Relaxed surfaces of K3NbO5 (Pnma)

Miller indices refer to the conventional cell with roughly a = 8.3 Å, b = 8.7 Å, c = 9.1 Å. A slab's termination, or an adsorbate's site, needn't be the most stable one. Unless it was free, the lattice is the bulk crystal's, which may come from another functional.

A (111) slab (36 K, 12 Nb and 60 O atoms), relaxed in r2SCAN with the first 40 atoms held:
108
Lattice="12.4187 0 0 6.3589 10.4613 0 0 0 31.6343" pbc="T T F"
K 4.345 3.349 12.777
K 13.984 8.427 12.983
K 10.554 4.54 13.655
K 7.775 9.618 13.861
O 15.786 6.716 14.015
K 4.702 0.183 14.233
O 4.28 5.577 14.337
O 11.557 7.411 14.329
K 10.793 0.768 14.514
O 6.189 2.514 14.508
K 7.268 5.199 14.525
O 7.69 0.115 14.65
O 2.601 1.917 14.686
O 12.398 3.133 14.964
K 13.595 5.639 15
O 5.347 8.633 15.23
O 8.81 3.139 15.587
Nb 7.486 1.885 15.695
Nb 4.484 7.099 15.718
O 8.603 0.144 15.833
O 9.577 9.139 15.801
Nb 13.696 2.185 15.916
Nb 10.693 7.399 15.939
O 9.369 6.144 16.048
O 0.413 0.65 16.405
K 4.584 3.644 16.634
O 5.781 6.15 16.67
O 15.578 7.366 16.949
O 10.489 9.168 16.984
K 10.911 4.085 17.109
O 11.991 6.769 17.127
K 7.386 8.516 17.121
O 6.623 1.872 17.306
O 13.899 3.706 17.297
K 13.477 9.1 17.401
O 2.393 2.568 17.62
K 16.764 10.126 17.773
K 7.625 4.744 17.98
K 4.195 0.856 18.651
K 13.834 5.935 18.858
K 10.324 7.405 8.259
O 11.231 9.771 8.833
K 2.038 1.893 8.996
O 9.762 9.87 9.098
O 14.588 4.428 9.178
K 10.961 4.031 9.289
O 12.399 6.367 9.453
K 13.794 9.038 9.452
K 4.851 4.631 9.593
O 8.993 5.661 9.625
O 11.985 1.446 9.667
O 6.373 6.953 10.056
O 4.987 2.013 10.336
K 7.447 9.403 10.309
O 15.829 10.25 10.479
Nb 4.497 0.298 10.633
O 2.444 3.949 10.58
Nb 13.725 5.696 10.566
Nb 7.684 5.953 10.882
O 14.823 7.101 10.892
Nb 10.78 0.932 10.986
O 9.864 2.786 11.189
O 6.728 4.501 11.482
O 12.159 9.92 11.65
O 2.995 0.411 11.717
K 10.932 7.358 11.775
K 7.423 1.985 11.905
K 17.119 7.913 11.885
O 12.799 5.257 12.1
O 8.19 7.54 12.118
O 18.235 10.436 12.154
O 10.146 2.156 12.5
K 13.444 2.483 12.456
O 8.763 6.264 12.631
O 9.416 3.019 19.003
O 8.034 7.127 19.135
K 4.735 6.8 19.179
O 9.989 1.743 19.516
O 5.38 4.026 19.534
O 6.303 9.308 19.481
K 1.061 1.371 19.749
K 10.756 7.298 19.73
K 7.248 1.926 19.859
O 15.184 8.872 19.918
O 12.379 9.825 19.985
O 11.451 4.782 20.152
O 8.316 6.498 20.445
Nb 7.399 8.351 20.649
O 3.356 2.183 20.742
Nb 10.496 3.33 20.752
Nb 13.682 8.985 21.001
Nb 4.455 3.587 21.068
O 3.317 5.334 21.054
O 8.709 9.494 21.155
O 13.193 7.27 21.298
K 17.091 10.341 21.326
O 11.806 2.33 21.578
O 9.186 3.622 22.009
K 13.328 4.652 22.041
O 6.194 7.838 21.967
K 4.386 0.245 22.182
O 5.78 2.916 22.182
K 7.219 5.253 22.345
O 3.591 4.856 22.457
O 14.777 9.874 22.536
K 16.141 7.39 22.638
O 13.308 9.974 22.801
K 7.855 1.878 23.375

A (111) slab (36 K, 12 Nb and 60 O atoms), relaxed in r2SCAN with the first 40 atoms held:
108
Lattice="12.4187 0 0 6.3589 10.4613 0 0 0 31.6343" pbc="T T F"
K 4.345 3.349 12.777
K 13.984 8.427 12.983
K 10.554 4.54 13.655
K 7.775 9.618 13.861
O 15.786 6.716 14.015
K 4.702 0.183 14.233
O 4.28 5.577 14.337
O 11.557 7.411 14.329
K 10.793 0.768 14.514
O 6.189 2.514 14.508
K 7.268 5.199 14.525
O 7.69 0.115 14.65
O 2.601 1.917 14.686
O 12.398 3.133 14.964
K 13.595 5.639 15
O 5.347 8.633 15.23
O 8.81 3.139 15.587
Nb 7.486 1.885 15.695
Nb 4.484 7.099 15.718
O 8.603 0.144 15.833
O 9.577 9.139 15.801
Nb 13.696 2.185 15.916
Nb 10.693 7.399 15.939
O 9.369 6.144 16.048
O 0.413 0.65 16.405
K 4.584 3.644 16.634
O 5.781 6.15 16.67
O 15.578 7.366 16.949
O 10.489 9.168 16.984
K 10.911 4.085 17.109
O 11.991 6.769 17.127
K 7.386 8.516 17.121
O 6.623 1.872 17.306
O 13.899 3.706 17.297
K 13.477 9.1 17.401
O 2.393 2.568 17.62
K 16.764 10.126 17.773
K 7.625 4.744 17.98
K 4.195 0.856 18.651
K 13.834 5.935 18.858
K 10.459 7.299 8.246
K 16.955 8.149 8.801
O 11.325 9.715 8.882
O 9.879 9.618 9.231
O 11.331 0.132 9.334
K 11.05 3.907 9.469
O 12.503 6.322 9.504
K 4.792 4.368 9.588
K 13.689 8.913 9.629
O 9.1 5.642 9.706
O 6.449 6.971 9.926
O 13.635 3.689 9.984
O 15.314 6.713 10.236
K 7.574 9.523 10.237
O 5.047 1.96 10.485
Nb 13.85 5.627 10.594
Nb 4.504 0.244 10.684
O 9.598 2.255 10.752
O 2.478 3.852 10.762
Nb 7.69 5.926 10.848
Nb 10.61 0.49 10.965
O 15.61 9.753 11.238
O 6.714 4.481 11.398
O 12.179 9.864 11.674
O 3.06 0.256 11.846
O 10.631 2.395 11.83
K 10.944 7.38 11.753
K 7.321 1.904 11.975
K 4.9 7.674 12.142
O 18.304 10.394 12.15
K 13.521 2.24 12.312
O 13.17 5.863 12.264
O 7.921 7.378 12.281
O 8.776 6.199 12.606
O 9.403 3.084 19.029
K 4.658 7.044 19.323
O 10.258 1.905 19.353
O 5.009 3.42 19.371
K 13.279 1.609 19.492
O 6.234 9.351 19.484
K 10.858 7.379 19.66
O 7.549 6.888 19.804
O 15.119 9.027 19.789
K 7.236 1.904 19.881
O 12.359 9.881 19.961
O 11.465 4.802 20.236
O 8.928 9.991 20.396
Nb 7.569 8.793 20.669
Nb 10.489 3.357 20.786
O 15.701 5.431 20.872
O 8.582 7.029 20.882
Nb 4.33 3.656 21.04
Nb 13.675 9.039 20.95
O 13.132 7.323 21.15
O 2.866 2.57 21.398
K 16.965 10.221 21.397
O 11.73 2.312 21.709
O 4.544 5.594 21.65
O 9.08 3.641 21.928
K 4.49 0.37 22.005
K 13.387 4.916 22.046
O 5.677 2.961 22.13
K 7.129 5.377 22.165
O 6.849 9.151 22.301
O 14.659 10.126 22.403
K 1.224 1.134 22.833
O 13.213 10.03 22.753
K 7.72 1.984 23.388

A (101) slab (24 K, 8 Nb and 40 O atoms), relaxed in r2SCAN with the first 30 atoms held:
72
Lattice="8.8864 0 0 0 12.0896 0 0 0 26.6867" pbc="T T F"
O 2.222 9.62 10.422
K 0.346 5.01 11.545
K 4.097 5.01 11.545
Nb 2.222 1.97 11.713
Nb 2.222 7.987 11.686
O 2.222 10.052 11.852
K 4.789 10.611 12.002
K 8.54 10.611 12.002
O 0.693 1.075 12.162
O 3.75 1.075 12.162
K 6.665 7.227 12.239
K 6.665 1.439 12.489
O 0.693 7.564 12.593
O 3.75 7.564 12.593
O 2.222 3.441 12.865
O 6.665 9.368 13.822
O 5.136 5.245 14.093
O 8.193 5.245 14.093
K 2.222 11.37 14.198
K 2.222 5.582 14.448
O 5.136 11.734 14.525
O 8.193 11.734 14.525
K 0.346 2.198 14.684
K 4.097 2.198 14.684
O 6.665 2.757 14.834
Nb 6.665 4.823 15.001
Nb 6.665 10.839 14.974
K 4.789 7.8 15.141
K 8.54 7.8 15.141
O 6.665 3.189 16.265
O 6.665 3.046 8.041
O 5.057 11.181 8.219
O 8.273 11.181 8.219
K 2.222 4.99 8.272
K 2.222 11.416 8.469
O 5.044 5.456 8.603
O 8.285 5.456 8.603
O 6.665 8.725 8.836
Nb 6.665 4.622 8.948
K 0.115 7.891 8.858
K 4.328 7.891 8.858
Nb 6.665 10.77 9.006
K 4.888 1.605 9.249
K 8.441 1.605 9.249
O 2.222 1.688 9.611
O 2.222 3.123 10.023
O 2.222 6.808 10.226
O 6.665 9.126 10.274
O 6.665 11.922 10.482
O 6.665 3.554 10.719
O 6.665 5.008 11.035
O 2.222 7.801 15.652
O 2.222 9.255 15.968
O 2.222 0.887 16.204
O 2.222 3.683 16.413
O 6.665 6.001 16.46
O 6.665 9.686 16.664
O 6.665 11.121 17.076
K 0.445 11.204 17.438
K 3.998 11.204 17.438
Nb 2.222 2.039 17.681
Nb 2.222 8.187 17.739
K 4.558 4.918 17.829
K 8.772 4.918 17.829
O 2.222 4.084 17.851
O 0.601 7.353 18.084
O 3.842 7.353 18.084
K 6.665 1.393 18.218
K 6.665 7.819 18.415
O 0.614 1.628 18.467
O 3.829 1.628 18.467
O 2.222 9.763 18.646

A (011) slab (24 K, 8 Nb and 40 O atoms), relaxed in r2SCAN with the first 28 atoms held:
72
Lattice="8.4205 0 0 0 12.4187 0 0 0 27.4505" pbc="T T F"
K 0.319 1.625 11.871
K 3.892 7.835 11.871
K 4.529 1.507 11.992
K 8.102 7.717 11.992
Nb 1.919 4.932 12.159
Nb 2.291 11.142 12.159
K 5.576 4.793 12.302
K 7.055 11.003 12.302
O 8.295 4.729 12.368
O 4.336 10.938 12.368
O 0.6 3.816 13.303
O 3.61 10.025 13.303
O 2.864 5.796 13.463
O 1.346 12.005 13.463
O 7.075 1.011 13.988
O 5.556 7.221 13.988
O 4.81 2.992 14.147
O 7.821 9.201 14.147
K 1.365 2.014 15.149
O 4.085 2.079 15.082
K 2.845 8.223 15.149
O 0.125 8.288 15.082
Nb 6.129 1.875 15.291
Nb 6.502 8.085 15.291
K 0.319 5.3 15.458
K 3.892 11.51 15.458
K 4.529 5.182 15.58
K 8.102 11.391 15.58
O 8.291 1.169 8.223
O 5.043 1.324 8.228
O 4.34 7.378 8.223
O 7.588 7.533 8.228
O 8.324 2.608 8.618
O 4.307 8.818 8.618
K 2.453 1.778 8.874
K 1.757 7.988 8.874
Nb 6.527 1.736 9.19
Nb 6.103 7.945 9.19
K 4.152 4.914 9.3
K 0.059 11.123 9.3
K 7.958 5.029 9.448
K 4.673 11.238 9.448
O 6.044 3.252 10.148
O 6.586 9.461 10.148
O 6.652 0.418 10.483
O 5.979 6.627 10.483
O 1.74 6.201 10.796
O 2.47 12.41 10.796
O 2.88 3.608 11.32
O 1.331 9.817 11.32
O 7.09 3.2 16.13
O 5.541 9.409 16.13
O 5.951 0.607 16.655
O 6.68 6.816 16.655
O 1.769 0.18 16.967
O 2.442 6.39 16.967
O 1.834 3.556 17.302
O 2.376 9.765 17.302
K 3.747 1.778 18.003
K 0.463 7.988 18.003
K 8.362 1.894 18.15
K 4.269 8.103 18.15
Nb 2.317 5.072 18.261
Nb 1.893 11.281 18.261
K 6.663 5.029 18.576
K 5.968 11.238 18.576
O 4.114 4.199 18.833
O 0.096 10.409 18.833
O 0.833 5.484 19.222
O 4.08 5.639 19.228
O 3.378 11.693 19.222
O 0.13 11.848 19.228
